Relaxed structures: Na2MgSiS4

In Na2MgSiS4, a fraction x of the Na atoms was replaced by K. Every composition used one cell of 8 atoms with 2 of these sites, and the atoms and the lattice relaxed.

Na2MgSiS4 (I-42m), relaxed in r2SCAN:
{"group": "I-42m", "cell": {"a": 7.193, "c": 6.246}, "sites": [["Mg", "2a", 0, 0, 0], ["Na", "4c", 0, 0.5, 0], ["S", "8i", 0.1664, 0.1664, 0.7102], ["Si", "2b", 0, 0, 0.5]]}

Na2MgSiS4 (I-42m), relaxed in r2SCAN+D3(BJ)-ATM:
{"group": "I-42m", "cell": {"a": 7.122, "c": 6.217}, "sites": [["Mg", "2a", 0, 0, 0], ["Na", "4c", 0, 0.5, 0], ["S", "8i", 0.1679, 0.1679, 0.7105], ["Si", "2b", 0, 0, 0.5]]}

KNaMgSiS4 (I222), unstable to distortion according to a learned potential, relaxed in PBEsol:
{"group": "I222", "cell": {"a": 6.277, "b": 7.204, "c": 7.557}, "sites": [["K", "2d", 0, 0.5, 0], ["Mg", "2a", 0, 0, 0], ["Na", "2c", 0, 0, 0.5], ["S", "8k", 0.2105, 0.33, 0.3449], ["Si", "2b", 0, 0.5, 0.5]]}

KNaMgSiS4 (I222), unstable to distortion according to a learned potential, relaxed in r2SCAN+D3(BJ)-ATM:
{"group": "I222", "cell": {"a": 6.265, "b": 7.219, "c": 7.594}, "sites": [["K", "2d", 0, 0.5, 0], ["Mg", "2a", 0, 0, 0], ["Na", "2c", 0, 0, 0.5], ["S", "8k", 0.2107, 0.331, 0.3466], ["Si", "2b", 0, 0.5, 0.5]]}

K2MgSiS4 (I-42m), relaxed in PBEsol:
{"group": "I-42m", "cell": {"a": 7.61, "c": 6.296}, "sites": [["K", "4c", 0, 0.5, 0], ["Mg", "2a", 0, 0, 0], ["S", "8i", 0.157, 0.157, 0.7123], ["Si", "2b", 0, 0, 0.5]]}

K2MgSiS4 (I-42m), relaxed in r2SCAN+D3(BJ)-ATM:
{"group": "I-42m", "cell": {"a": 7.646, "c": 6.277}, "sites": [["K", "4c", 0, 0.5, 0], ["Mg", "2a", 0, 0, 0], ["S", "8i", 0.1556, 0.1556, 0.7127], ["Si", "2b", 0, 0, 0.5]]}
